Relaxed point defects in YAl3C3 (R3m)

Each is one defect in a periodic cell, named by the atoms that it adds and removes. Nearby atoms may have rearranged, and its site needn't be the most stable one. Unless it was free, the lattice is the bulk crystal's, which may come from another functional.

One Al vacancy (Al53C54Y18), relaxed in r2SCAN:
125
Lattice="5.1173 8.8634 0 -10.2346 0 0 -8.5289 12.8028 17.4132" pbc="T T T"
Y -10.231 0.002 0.002
Y -6.823 0.005 0
Y -8.524 2.952 0
Y -5.122 2.952 0.003
Y -6.823 5.904 0.005
Y 1.702 8.866 0.005
C -6.821 3.945 1.523
C -3.413 3.938 1.478
C 0.006 3.938 1.477
C -5.114 6.894 1.511
C -1.704 6.9 1.477
C 1.706 6.894 1.514
C -3.414 9.847 1.522
C 0.006 9.847 1.523
C 3.413 9.851 1.511
Al -10.256 1.991 2.346
Al -6.821 1.971 2.337
Al -3.385 1.991 2.347
Al -8.555 4.936 2.346
Al -5.085 4.936 2.347
Al -1.701 4.927 2.301
Al -3.404 7.85 2.346
Al -6.82 7.88 2.326
Al -0.003 7.85 2.346
C -1.705 4.925 4.235
C -6.822 7.879 4.336
C -1.705 10.834 4.343
C -8.546 4.929 4.356
C -5.098 4.93 4.356
C -3.406 7.861 4.355
C -0.004 7.861 4.356
C -5.13 10.847 4.355
C 1.72 10.847 4.356
Al -6.822 5.904 4.552
Al -8.532 8.867 4.552
Al -5.111 8.867 4.552
Al -1.705 8.857 4.577
Al -3.417 11.822 4.577
Al 0.008 11.822 4.578
Al -10.337 5.85 4.764
Al -3.305 5.849 4.768
Al -6.821 11.94 4.768
Al -8.499 4.929 6.371
Al -5.148 4.929 6.371
Al -10.215 7.903 6.371
Al -6.823 7.879 6.367
Al -3.432 7.903 6.371
Al -8.54 10.804 6.371
Al -5.106 10.804 6.371
Al -1.705 10.833 6.372
C -6.823 5.918 6.985
C -10.103 5.985 7.011
C -3.543 5.986 7.01
C -8.521 8.859 6.985
C -5.125 8.859 6.986
C -1.706 8.866 6.971
C -6.822 11.666 7.01
C -3.409 11.817 6.971
C -0.002 11.817 6.97
Y -11.94 6.848 8.591
Y -8.489 12.826 8.591
Y -5.157 12.826 8.591
Y -8.524 6.897 8.718
Y -5.12 6.896 8.717
Y -10.236 9.85 8.725
Y -6.823 9.844 8.717
Y -3.409 9.85 8.723
Y -1.705 12.801 8.725
C -13.642 7.875 10.209
C -10.241 7.875 10.209
C -6.824 7.878 10.233
C -11.941 10.833 10.218
C -8.529 10.839 10.207
C -5.118 10.839 10.209
C -10.229 13.784 10.207
C -6.824 13.787 10.176
C -3.418 13.784 10.209
Al -11.941 8.839 11.008
Al -8.542 8.873 11.025
Al -5.103 8.871 11.023
Al -10.212 11.831 11.01
Al -6.824 11.836 10.995
Al -3.433 11.83 11.008
Al -8.514 14.762 10.995
Al -5.133 14.763 10.995
Al -1.704 14.757 11.025
C -13.647 11.819 12.992
C -10.234 11.818 12.994
C -6.824 11.821 12.988
C -11.941 14.77 12.998
C -8.526 14.77 12.988
C -5.12 14.771 12.988
C -10.233 17.728 12.996
C -6.823 17.726 12.992
C -3.414 17.728 12.998
Al -15.354 10.837 13.177
Al -11.94 10.833 13.151
Al -8.527 10.836 13.184
Al -13.65 13.788 13.173
Al -10.231 13.787 13.184
Al -6.822 13.788 13.184
Al -11.941 16.742 13.175
Al -8.526 16.738 13.177
Al -5.119 16.738 13.173
Al -17.057 11.822 15.022
Al -13.64 11.82 15.021
Al -10.239 11.815 15.027
Al -15.35 14.773 15.024
Al -11.944 14.77 15.025
Al -8.525 14.771 15.022
Al -13.65 17.725 15.025
Al -10.233 17.728 15.02
Al -6.818 17.731 15.021
C -13.646 13.787 15.606
C -10.234 13.789 15.601
C -6.822 13.788 15.603
C -11.94 16.743 15.593
C -8.527 16.743 15.593
C -5.118 16.742 15.606
C -10.234 19.697 15.593
C -6.824 19.696 15.613
C -3.41 19.697 15.601
Y -10.234 15.755 17.387
Y -11.943 18.713 17.387
Y -8.526 18.714 17.387
